Relaxed structures from a DFT study of these cases:
- a C vacancy near the interface of SiO2 on the polar faces of 4H-SiC
- a C vacancy with 4 N in place of 4 Si beside it near the interface of SiO2 on the polar faces of 4H-SiC

They can include metastable forms and reference structures, such as a clean host or a free molecule. Learned potentials proposed many of the starting structures, and made any amorphous part.

A periodic cell (C90H8N4O63Si116, charge -2, net moment 4 μB), relaxed in r2SCAN:
281
Lattice="11.0972 0 0 -0.4268 11.089 0 -0.8096 0.6209 25.9901" pbc="T T T"
C 4.047 4.659 0.52
C 3.156 7.652 0.646
C 4.925 1.657 0.66
C 6.145 6.889 0.718
C 8.267 9.053 0.716
C 10.837 0.139 0.781
C 7.947 1.071 0.752
C 1.872 2.41 0.78
C 10.002 3.082 0.805
C 7.02 3.92 0.797
C 0.961 5.329 0.752
C 9.173 6.097 0.831
C 0.171 8.317 0.822
C 5.29 9.843 0.798
C 2.304 10.591 0.776
Si 2.741 5.878 1.206
Si 3.613 2.921 1.264
Si 5.724 5.156 1.324
Si 7.022 10.347 1.29
Si 1.446 0.692 1.409
Si 6.583 2.205 1.377
Si 0.595 3.608 1.417
Si 8.724 4.348 1.417
Si 7.841 7.348 1.379
Si 4.865 8.113 1.361
Si 1.882 8.848 1.371
Si 9.971 9.528 1.406
Si 4.021 11.071 1.391
Si 9.618 1.393 1.519
Si -0.237 6.614 1.464
C 3.606 2.926 3.182
C 5.709 5.139 3.216
C 2.736 5.87 3.151
C 4.866 8.101 3.235
C 7.026 10.335 3.195
C 1.452 0.701 3.281
C 9.584 1.413 3.346
C 6.577 2.18 3.253
C 0.604 3.64 3.287
C 8.72 4.387 3.282
C -0.236 6.603 3.31
C 7.86 7.347 3.256
C 1.891 8.837 3.251
C 9.985 9.551 3.281
C 4.021 11.067 3.259
Si 6.167 0.448 3.878
Si 3.17 1.212 3.897
Si 8.28 2.66 3.921
Si 5.288 3.412 3.884
Si 2.331 4.148 3.879
Si 10.43 4.874 3.925
Si 7.418 5.621 3.886
Si 4.432 6.373 3.859
Si 1.485 7.103 3.886
Si 9.567 7.835 3.92
Si 6.577 8.602 3.869
Si 3.596 9.339 3.9
Si 0.606 10.06 3.913
Si 8.707 10.779 3.932
Si 0.188 1.927 3.953
C 6.188 0.418 5.738
C 3.157 1.193 5.784
C 0.166 1.933 5.819
C 8.27 2.657 5.78
C 5.304 3.412 5.773
C 2.355 4.127 5.773
C 10.423 4.885 5.797
C 7.415 5.623 5.773
C 4.436 6.381 5.756
C 1.48 7.11 5.774
C 9.565 7.841 5.795
C 6.578 8.595 5.767
C 3.604 9.347 5.771
C 0.607 10.068 5.802
C 8.705 10.78 5.813
Si 1.462 0.721 6.423
Si 9.536 1.429 6.425
Si 6.532 2.132 6.422
Si 0.636 3.664 6.412
Si 8.699 4.376 6.393
Si 5.693 5.133 6.389
Si 2.744 5.858 6.414
Si -0.231 6.618 6.404
Si 7.844 7.353 6.396
Si 4.865 8.116 6.41
Si 1.915 8.847 6.417
Si 10 9.566 6.437
Si 4.059 11.108 6.442
Si 3.688 2.826 6.541
Si 6.995 10.306 6.452
C 5.09 1.454 8.028
C 1.468 0.787 8.303
C 9.514 1.422 8.302
C 6.474 2.07 8.302
N 3.347 3.148 8.253
C 0.577 3.682 8.292
C 8.663 4.363 8.261
C 5.636 5.111 8.273
C 2.724 5.912 8.312
C -0.239 6.644 8.271
C 7.829 7.353 8.267
C 4.874 8.117 8.305
C 1.932 8.893 8.295
C 10.004 9.583 8.314
C 4.103 11.141 8.329
C 6.987 10.306 8.375
Si -0.261 0.24 8.927
Si 1.905 2.518 8.949
Si 9.985 3.135 8.863
Si 6.902 3.852 8.851
Si 3.932 4.607 8.949
Si 1.015 5.404 8.924
Si 9.133 6.14 8.851
Si 6.119 6.846 8.922
Si 3.18 7.624 8.938
Si 8.283 9.072 8.948
Si 2.334 10.657 8.918
Si 7.794 0.956 9.021
Si 0.221 8.374 8.965
Si 5.261 9.844 9.042
N 7.04 4.108 10.553
N 2.002 10.581 10.612
C 10.013 3.12 10.719
C 9.176 6.146 10.697
C -0.276 0.258 10.809
C 1.032 5.382 10.827
C 6.132 6.791 10.81
C 3.226 7.568 10.819
C 0.262 8.357 10.833
C 8.29 9.048 10.835
C 2.025 2.548 10.892
C 3.93 4.452 10.894
C 7.804 0.953 11.004
C 5.258 9.796 11.003
Si 8.69 4.391 11.078
Si 1.478 0.733 11.342
Si 5.761 5.014 11.341
Si 0.583 3.67 11.449
Si 2.744 5.861 11.449
Si -0.235 6.641 11.393
Si 7.866 7.286 11.405
Si 10.054 9.558 11.403
Si 9.567 1.457 11.492
N 3.371 3.095 11.539
Si 4.9 8.035 11.532
Si 2.236 9.035 11.492
Si 7 10.252 11.523
C 6.861 1.731 11.834
C 4.056 10.087 11.935
C 8.699 4.303 12.804
C 3.534 2.916 13.115
C 1.488 0.639 13.185
C 5.834 5.001 13.209
C 6.662 2.028 13.27
C -0.28 6.524 13.303
C 7.91 7.233 13.313
C 1.905 8.787 13.331
C 10.033 9.55 13.285
C 4.092 10.826 13.291
C 0.548 3.62 13.389
C 2.781 5.842 13.35
C 7.057 10.208 13.397
C 9.607 1.437 13.462
C 4.955 7.956 13.484
Si 3.212 1.08 13.718
Si 5.334 3.301 13.717
Si 10.178 4.784 13.818
Si 7.627 5.4 13.792
Si 8.366 2.85 13.885
Si 4.563 6.206 13.904
Si 1.427 7.067 13.885
Si 9.611 7.799 13.852
Si 0.649 10.019 13.862
Si 5.748 11.413 13.945
Si 0.263 1.86 13.961
Si 2.242 4.169 13.969
Si 6.681 8.461 14.017
Si 8.755 10.755 13.956
Si 3.587 9.136 14.072
C 8.724 4.395 15.136
H 1.294 7.117 15.342
O 3.061 1.067 15.393
O 5.365 3.391 15.389
O 4.797 5.972 15.53
O 9.576 7.934 15.492
O 0.756 10.23 15.506
O 6.009 0.379 15.573
O 0.531 1.659 15.626
O 2.019 4.407 15.617
O 8.77 10.511 15.6
O 7.027 8.523 15.659
O 3.357 8.851 15.709
Si 1.681 0.563 16.125
Si 8.53 8.994 16.143
H 8.725 4.443 16.221
Si 5.167 4.651 16.392
H 10.419 1.626 17.033
Si 6.198 0.702 17.12
Si 2.438 5.009 17.063
O 2.519 6.622 17.132
Si 3.097 8.143 17.14
O 7.433 1.736 17.304
O 3.894 4.357 17.358
O 6.31 4.969 17.501
O 4.871 1.427 17.736
O 8.823 8.951 17.713
O 1.411 11.469 17.737
O 10.022 1.437 17.897
O 4.545 8.115 17.859
O 6.056 10.372 17.876
O 2.059 8.983 18.076
Si 8.629 2.091 18.335
O 1.534 4.477 18.306
O 8.796 3.712 18.468
Si 5.612 9.014 18.649
O 9.001 6.44 18.66
Si 8.453 7.952 18.915
Si 1.532 10.287 18.877
O 6.84 8.026 19.019
Si 5.898 4.928 19.106
Si 4.552 2.147 19.155
O 2.99 2.517 19.354
Si 8.727 5.024 19.418
O 5.466 3.419 19.464
H 4.871 5.897 19.471
O 0.099 10.08 19.607
O 8.187 1.426 19.75
Si 1.885 3.645 19.662
O 7.227 5.179 20
O 4.947 9.481 20.038
O 2.57 10.585 20.116
O 0.515 2.959 20.2
O 9.133 8.539 20.249
O 5.016 1.083 20.271
O 9.775 4.825 20.628
Si 4.104 10.693 20.67
Si -0.957 9.689 20.773
O 2.415 4.623 20.876
Si 8.666 1.131 21.259
Si -0.531 3.571 21.291
O 9.25 10.947 21.279
O 9.518 2.435 21.732
O 1.048 6.679 21.757
O -0.171 9.033 22.034
O 7.34 0.903 22.184
Si 1.641 5.225 22.179
O 4.514 10.643 22.238
O 0.391 4.202 22.489
Si 0.212 7.647 22.755
Si 5.612 11.523 23.07
O 9.971 6.83 23.215
O 2.52 5.481 23.512
O 5.199 1.579 23.811
O 1.162 7.928 24.038
O 8.834 4.496 24.115
O 4.139 3.723 24.249
O 9.747 2.065 24.339
O 5.055 6.028 24.318
O 3.929 8.225 24.289
O 6.663 8.276 24.294
O 8.701 10.408 24.346
O 6.161 10.683 24.32
O -0.012 11.283 24.346
O 2.619 1.613 24.381
O 2.36 10.144 24.351
Si 9.588 5.915 24.494
Si 3.67 5.191 24.632
Si 4.08 2.223 24.77
Si 5.307 7.544 24.848
Si 2.433 8.592 24.794
Si 7.311 9.697 24.861
Si 1.486 11.355 24.931
Si 9.62 11.66 24.915
Si 8.786 3.159 25.073
O 7.424 2.185 25.338
O -0.097 5.707 25.304
O 8.54 6.8 25.367
H 0.978 3.044 25.676
H 6.241 4.528 25.693
H -0.662 8.892 25.716
H 4.443 10.475 25.696

A periodic cell (C90H8N4O63Si116, charge -1, net moment 1 μB), relaxed in r2SCAN:
281
Lattice="11.0972 0 0 -0.4268 11.089 0 -0.8096 0.6209 25.9901" pbc="T T T"
C 4.038 4.667 0.518
C 3.147 7.66 0.646
C 4.915 1.663 0.659
C 6.136 6.897 0.721
C 8.256 9.06 0.72
C 10.826 0.146 0.783
C 7.936 1.078 0.754
C 1.861 2.417 0.777
C 9.989 3.087 0.806
C 7.009 3.927 0.799
C 0.95 5.336 0.75
C 9.163 6.103 0.833
C 0.162 8.325 0.825
C 5.28 9.85 0.801
C 2.294 10.598 0.776
Si 2.732 5.886 1.196
Si 3.603 2.929 1.251
Si 5.713 5.164 1.319
Si 7.012 10.354 1.289
Si 1.434 0.698 1.403
Si 6.572 2.211 1.372
Si 0.582 3.614 1.41
Si 8.713 4.354 1.415
Si 7.831 7.355 1.377
Si 4.855 8.12 1.357
Si 1.874 8.855 1.368
Si 9.961 9.535 1.404
Si 4.011 11.078 1.384
Si 9.607 1.399 1.517
Si -0.247 6.621 1.461
C 2.727 5.879 3.148
C 3.593 2.934 3.177
C 5.699 5.148 3.217
C 4.856 8.11 3.239
C 7.013 10.343 3.202
C 1.438 0.708 3.28
C 6.564 2.188 3.255
C 0.591 3.645 3.285
C 8.708 4.391 3.287
C -0.245 6.609 3.311
C 7.851 7.353 3.258
C 1.883 8.844 3.254
C 9.975 9.558 3.284
C 4.009 11.076 3.26
C 9.57 1.42 3.35
Si 6.153 0.457 3.874
Si 3.155 1.221 3.881
Si 0.173 1.933 3.948
Si 8.266 2.665 3.918
Si 5.276 3.423 3.87
Si 2.316 4.159 3.858
Si 10.419 4.881 3.921
Si 7.408 5.628 3.884
Si 4.423 6.381 3.855
Si 1.474 7.11 3.88
Si 9.557 7.84 3.918
Si 6.568 8.609 3.868
Si 3.587 9.348 3.895
Si 0.595 10.065 3.909
Si 8.697 10.784 3.932
C 6.166 0.434 5.746
C 3.141 1.216 5.779
C 0.149 1.938 5.821
C 8.251 2.658 5.793
C 5.276 3.424 5.771
C 2.33 4.146 5.762
C 10.412 4.888 5.796
C 7.407 5.628 5.775
C 4.428 6.391 5.759
C 1.473 7.115 5.772
C 9.559 7.845 5.796
C 6.57 8.602 5.77
C 3.598 9.359 5.781
C 0.599 10.073 5.801
C 8.692 10.784 5.817
Si 1.445 0.725 6.416
Si 9.522 1.427 6.431
Si 6.512 2.158 6.398
Si 0.616 3.667 6.409
Si 8.692 4.383 6.394
Si 5.688 5.145 6.387
Si 2.737 5.872 6.412
Si -0.239 6.621 6.403
Si 7.839 7.359 6.397
Si 4.864 8.122 6.414
Si 1.903 8.848 6.415
Si 9.991 9.567 6.437
Si 4.025 11.118 6.411
Si 3.621 2.887 6.47
Si 6.985 10.31 6.455
C 5.114 1.422 8.056
N 3.415 3.079 8.236
C 1.466 0.78 8.294
C 9.499 1.418 8.311
C 6.435 2.043 8.326
C 0.596 3.674 8.287
C 8.668 4.354 8.262
C 5.644 5.105 8.273
C 2.731 5.889 8.309
C -0.235 6.638 8.271
C 7.832 7.353 8.269
C 4.874 8.122 8.309
C 1.937 8.881 8.291
C 10.004 9.58 8.314
C 4.122 11.173 8.346
C 6.98 10.303 8.382
Si -0.265 0.233 8.935
Si 1.922 2.502 8.944
Si 9.996 3.127 8.871
Si 6.912 3.856 8.851
Si 3.946 4.586 8.947
Si 1.019 5.398 8.928
Si 9.136 6.14 8.856
Si 6.126 6.846 8.929
Si 3.185 7.61 8.944
Si 2.313 10.642 8.905
Si 0.219 8.368 8.97
Si 8.284 9.071 8.953
Si 7.791 0.935 9.065
Si 5.272 9.834 9.082
N 7.047 4.057 10.558
N 2.022 10.575 10.594
C 10.03 3.114 10.719
C 9.178 6.142 10.699
C 1.04 5.376 10.825
C 6.144 6.772 10.812
C 3.238 7.559 10.819
C 0.264 8.351 10.832
C 8.292 9.061 10.84
C -0.686 11.343 10.809
C 2.039 2.541 10.883
C 3.937 4.434 10.887
C 7.819 0.995 11.035
C 5.266 9.784 11.019
Si 8.704 4.38 11.083
Si 1.495 0.728 11.339
Si 5.769 4.99 11.345
Si -0.227 6.636 11.399
Si 7.872 7.283 11.416
Si 10.066 9.556 11.41
Si 9.59 1.454 11.516
N 3.37 3.093 11.536
Si 0.597 3.663 11.451
Si 2.753 5.85 11.451
Si 4.912 8.015 11.544
Si 2.264 9.034 11.5
Si 7.002 10.254 11.544
C 6.725 1.642 11.793
C 4.062 10.078 11.941
C 8.713 4.29 12.806
C 3.541 2.903 13.105
C 1.506 0.628 13.178
C 6.69 2.041 13.218
C 5.846 4.983 13.206
C 2.795 5.831 13.346
C -0.269 6.516 13.301
C 7.919 7.224 13.316
C 1.918 8.778 13.331
C 10.044 9.541 13.287
C 4.099 10.809 13.297
C 0.562 3.611 13.384
C 7.067 10.204 13.407
C 9.633 1.426 13.471
C 4.965 7.944 13.489
Si 3.226 1.07 13.718
Si 5.335 3.279 13.708
Si 10.191 4.775 13.819
Si 7.641 5.386 13.796
Si 8.386 2.83 13.892
Si 4.576 6.19 13.907
Si 1.439 7.056 13.885
Si 9.623 7.79 13.857
Si 0.661 10.011 13.863
Si 5.752 11.41 13.932
Si 0.285 1.852 13.966
Si 2.254 4.159 13.97
Si 6.692 8.452 14.028
Si 8.772 10.749 13.965
Si 3.595 9.122 14.089
C 8.741 4.39 15.135
H 1.306 7.107 15.341
O 3.077 1.057 15.39
O 5.378 3.379 15.377
O 6.033 0.442 15.548
O 4.813 5.958 15.527
O 9.588 7.927 15.493
O 0.769 10.227 15.503
O 0.554 1.656 15.625
O 2.025 4.402 15.612
O 8.784 10.504 15.603
O 7.042 8.517 15.664
O 3.365 8.844 15.717
Si 1.698 0.556 16.131
H 8.743 4.441 16.22
Si 8.546 8.988 16.152
Si 5.178 4.633 16.391
Si 6.211 0.719 17.113
H 10.432 1.627 17.053
Si 2.445 4.999 17.063
O 2.532 6.612 17.125
Si 3.1 8.134 17.151
O 7.45 1.744 17.305
O 3.9 4.34 17.347
O 6.321 4.952 17.495
O 4.884 1.436 17.735
O 8.849 8.951 17.716
O 1.426 11.461 17.738
O 6.056 10.369 17.833
O 10.032 1.429 17.912
O 4.547 8.115 17.867
O 2.052 8.97 18.073
Si 8.64 2.094 18.345
O 1.538 4.471 18.302
O 8.813 3.715 18.47
Si 5.626 9.021 18.635
O 9.016 6.443 18.66
Si 8.467 7.953 18.918
Si 1.539 10.278 18.881
O 6.853 8.031 18.998
Si 5.908 4.928 19.103
Si 4.557 2.152 19.158
O 2.994 2.517 19.352
Si 8.739 5.028 19.419
O 5.469 3.425 19.469
H 4.882 5.904 19.453
O 0.106 10.082 19.612
Si 1.887 3.642 19.663
O 8.185 1.432 19.755
O 7.237 5.183 19.995
O 4.981 9.502 20.028
O 2.586 10.569 20.111
O 0.518 2.958 20.203
O 5.018 1.089 20.274
O 9.137 8.542 20.254
O 9.782 4.829 20.634
Si 4.117 10.694 20.665
Si -0.955 9.695 20.776
O 2.413 4.628 20.874
Si 8.668 1.136 21.263
Si -0.528 3.572 21.294
O 9.252 10.953 21.281
O 9.519 2.439 21.738
O 1.043 6.683 21.759
O -0.171 9.041 22.041
O 7.343 0.906 22.193
Si 1.638 5.229 22.174
O 4.52 10.638 22.237
O 0.392 4.203 22.493
Si 0.207 7.651 22.754
Si 5.61 11.525 23.067
O 9.963 6.837 23.217
O 2.518 5.488 23.51
O 5.191 1.578 23.809
O 1.153 7.929 24.044
O 8.819 4.504 24.119
O 9.735 2.072 24.343
O 4.14 3.729 24.254
O 5.053 6.034 24.323
O 3.923 8.232 24.292
O 6.659 8.282 24.3
O 6.152 10.692 24.329
O -0.022 11.291 24.349
O 2.609 1.622 24.383
O 2.353 10.151 24.352
O 8.695 10.41 24.352
Si 9.578 5.922 24.491
Si 3.666 5.198 24.624
Si 4.074 2.227 24.762
Si 5.301 7.552 24.846
Si 2.425 8.598 24.789
Si 7.303 9.704 24.861
Si 1.477 11.362 24.927
Si 9.61 11.667 24.912
Si 8.772 3.166 25.07
O 7.411 2.192 25.343
O -0.108 5.706 25.306
O 8.534 6.807 25.372
H 0.965 3.049 25.672
H 6.231 4.535 25.695
H -0.67 8.9 25.72
H 4.436 10.481 25.698

A periodic cell (C90H8N4O63Si116, charge +3, net moment 1 μB), relaxed in HSE06:
281
Lattice="11.0972 0 0 -0.4268 11.089 0 -0.8096 0.6209 25.9901" pbc="T T T"
C 4.039 4.661 0.527
C 4.918 1.657 0.672
C 6.134 6.895 0.739
C 3.146 7.654 0.659
C 8.253 9.062 0.74
C 10.827 0.143 0.807
C 7.942 1.078 0.765
C 1.862 2.409 0.794
C 9.989 3.081 0.834
C 7.01 3.922 0.82
C 0.948 5.33 0.756
C 9.166 6.099 0.839
C 0.162 8.321 0.848
C 5.284 9.846 0.816
C 2.296 10.592 0.797
Si 3.608 2.925 1.232
Si 2.732 5.88 1.184
Si 5.711 5.163 1.308
Si 7.014 10.357 1.288
Si 1.432 0.689 1.403
Si 6.573 2.204 1.369
Si 0.582 3.608 1.409
Si 8.716 4.35 1.417
Si 7.832 7.353 1.371
Si 4.852 8.115 1.352
Si 1.876 8.849 1.368
Si 9.958 9.53 1.404
Si 4.013 11.073 1.377
Si 9.61 1.394 1.527
Si -0.246 6.614 1.465
C 3.594 2.925 3.187
C 5.7 5.147 3.227
C 2.729 5.872 3.161
C 7.007 10.342 3.224
C 1.436 0.696 3.298
C 6.565 2.181 3.272
C 0.595 3.633 3.305
C 8.709 4.385 3.305
C -0.243 6.598 3.329
C 7.85 7.349 3.268
C 4.852 8.108 3.254
C 1.883 8.835 3.274
C 9.973 9.55 3.298
C 4.01 11.068 3.276
C 9.568 1.415 3.375
Si 3.15 1.205 3.846
Si 5.284 3.424 3.83
Si 2.317 4.154 3.822
Si 4.422 6.381 3.842
Si 6.148 0.455 3.868
Si 0.173 1.92 3.947
Si 8.266 2.66 3.907
Si 10.421 4.871 3.913
Si 7.41 5.626 3.872
Si 1.475 7.099 3.873
Si 9.556 7.83 3.908
Si 6.567 8.603 3.856
Si 3.583 9.341 3.882
Si 0.59 10.052 3.902
Si 8.696 10.775 3.924
C 6.139 0.447 5.793
C 3.141 1.201 5.782
C 0.148 1.917 5.84
C 8.246 2.655 5.819
C 5.279 3.42 5.762
C 2.322 4.145 5.774
C 10.42 4.866 5.804
C 7.409 5.621 5.779
C 4.427 6.395 5.766
C 1.476 7.098 5.784
C 9.559 7.828 5.798
C 6.564 8.6 5.77
C 3.582 9.352 5.81
C 0.593 10.057 5.812
C 8.686 10.775 5.816
Si 6.531 2.168 6.345
Si 3.593 2.908 6.283
Si 1.429 0.695 6.419
Si 9.515 1.405 6.426
Si 0.61 3.641 6.395
Si 8.699 4.386 6.384
Si 5.692 5.161 6.366
Si 2.747 5.872 6.398
Si -0.24 6.602 6.383
Si 7.838 7.356 6.378
Si 4.869 8.126 6.41
Si 1.882 8.828 6.409
Si 9.979 9.551 6.417
Si 6.989 10.299 6.437
Si 4.007 11.079 6.359
C 1.438 0.72 8.332
C 9.45 1.408 8.314
N 3.758 2.733 8.271
C 0.684 3.621 8.284
C 8.694 4.341 8.261
C 5.659 5.143 8.267
C 2.761 5.801 8.308
C -0.228 6.595 8.26
C 7.829 7.349 8.256
C 4.859 8.179 8.324
C 1.92 8.838 8.301
C 9.986 9.557 8.303
C 6.975 10.311 8.344
C 4.46 0.243 8.401
C 6.266 2.119 8.362
C 4.852 1.677 8.459
Si 6.922 3.913 8.845
Si 9.134 6.129 8.837
Si 1.962 2.4 8.947
Si 10.02 3.092 8.861
Si 4.024 4.544 8.937
Si 1.032 5.36 8.921
Si 6.125 6.896 8.915
Si 3.193 7.586 8.934
Si 0.182 8.324 8.918
Si 8.274 9.057 8.934
Si 10.35 11.292 8.937
Si 7.711 0.93 9.034
Si 5.285 9.934 9.039
Si 2.275 10.588 8.962
N 7.025 4.089 10.544
C 10.031 3.073 10.707
C 9.161 6.114 10.676
N 2.082 10.471 10.69
C 1.039 5.34 10.815
C 6.104 6.844 10.795
C 3.196 7.585 10.82
C 0.193 8.282 10.796
C 8.325 8.993 10.817
C -0.722 11.315 10.81
C 2.11 2.503 10.876
C 3.933 4.374 10.872
C 7.695 0.897 10.989
Si 8.698 4.363 11.045
C 5.314 9.937 10.986
Si 5.78 5.035 11.343
Si 1.486 0.653 11.365
Si -0.273 6.56 11.405
Si 7.871 7.257 11.414
Si 1.882 8.829 11.377
Si 10.031 9.531 11.417
Si 9.496 1.43 11.507
Si 0.572 3.638 11.457
Si 2.73 5.855 11.454
Si 4.885 8.123 11.515
Si 7.105 10.179 11.545
N 3.305 3.155 11.561
C 6.444 1.124 11.908
C 5.024 11.164 11.914
C 8.7 4.267 12.758
C 3.534 2.924 13.032
C 1.503 0.629 13.174
C 6.582 1.956 13.232
C 5.838 4.999 13.171
C 1.927 8.797 13.232
C 4.202 10.985 13.248
C 2.797 5.84 13.323
C -0.276 6.481 13.295
C 7.916 7.192 13.301
C 10.062 9.509 13.275
C 9.597 1.396 13.446
C 0.552 3.588 13.365
C 4.961 8.002 13.418
C 7.109 10.165 13.422
Si 3.223 1.104 13.712
Si 5.332 3.299 13.696
Si 8.319 2.787 13.785
Si 10.153 4.728 13.81
Si 7.627 5.36 13.768
Si 4.586 6.23 13.882
Si 1.437 7.072 13.868
Si 9.615 7.763 13.865
Si 0.666 10.013 13.854
Si 0.258 1.83 13.964
Si 2.198 4.212 13.99
Si 6.715 8.442 14.032
Si 3.616 9.192 13.976
Si 8.79 10.703 13.988
Si 5.824 11.401 14.106
C 8.653 4.294 15.079
O 5.337 3.423 15.336
H 1.307 7.179 15.314
O 3.065 1.067 15.355
O 4.88 6.01 15.472
O 9.583 7.89 15.484
O 0.791 10.225 15.47
O 0.547 1.647 15.592
O 1.995 4.457 15.594
O 7.048 8.482 15.648
O 3.375 8.955 15.589
O 8.817 10.455 15.605
O 5.681 11.421 15.687
Si 1.69 0.557 16.131
H 8.634 4.311 16.165
Si 8.545 8.947 16.174
Si 5.188 4.682 16.376
O 2.572 6.708 16.983
H 10.467 1.719 17.118
Si 2.446 5.098 17.053
Si 3.141 8.237 17.068
Si 6.262 0.719 17.245
O 7.473 1.777 17.341
O 3.887 4.416 17.28
O 6.327 4.956 17.472
O 4.598 8.223 17.739
O 8.822 8.907 17.725
O 1.402 11.477 17.72
O 4.896 1.43 17.756
O 10.041 1.441 17.933
O 2.094 9.042 17.996
O 6.147 10.404 17.983
O 1.561 4.592 18.297
Si 8.666 2.127 18.386
O 8.845 3.745 18.46
O 9.01 6.446 18.692
Si 5.628 9.032 18.681
Si 1.527 10.289 18.877
Si 8.444 7.94 18.962
O 6.829 8.017 19.04
Si 5.908 4.934 19.095
Si 4.53 2.166 19.167
O 2.972 2.57 19.282
O 5.443 3.439 19.441
Si 8.741 5.031 19.447
H 4.883 5.926 19.405
Si 1.892 3.708 19.644
O 0.096 10.042 19.579
O 8.203 1.475 19.786
O 7.227 5.169 19.989
O 4.882 9.467 20.028
O 2.547 10.589 20.112
O 0.517 3.03 20.157
O 4.965 1.099 20.285
O 9.116 8.556 20.273
O 9.753 4.824 20.676
Si 4.078 10.698 20.676
Si -0.951 9.692 20.775
O 2.44 4.658 20.863
Si 8.698 1.143 21.283
Si -0.509 3.582 21.298
O 9.273 10.957 21.276
O 9.578 2.423 21.762
O 1.058 6.689 21.77
O -0.164 9.036 22.035
O 7.367 0.906 22.207
Si 1.66 5.238 22.168
O 4.53 10.647 22.233
O 0.428 4.203 22.485
Si 0.214 7.653 22.754
Si 5.626 11.524 23.059
O 9.98 6.836 23.242
O 2.537 5.487 23.51
O 5.207 1.569 23.823
O 1.151 7.933 24.056
O 8.813 4.508 24.161
O 4.158 3.725 24.282
O 3.926 8.225 24.316
O 6.67 8.273 24.336
O 6.156 10.688 24.332
O 2.615 1.622 24.41
O 9.73 2.069 24.374
O 5.068 6.027 24.355
O 2.365 10.152 24.381
O 8.704 10.403 24.39
O -0.019 11.292 24.381
Si 9.586 5.922 24.503
Si 3.678 5.195 24.614
Si 4.086 2.217 24.755
Si 2.425 8.594 24.785
Si 5.305 7.55 24.851
Si 7.302 9.704 24.864
Si 1.483 11.361 24.932
Si 9.611 11.665 24.924
Si 8.77 3.163 25.086
O -0.113 5.687 25.341
O 7.414 2.19 25.387
O 8.56 6.811 25.405
H 0.963 3.036 25.69
H 6.23 4.53 25.714
H -0.666 8.894 25.743
H 4.445 10.477 25.712
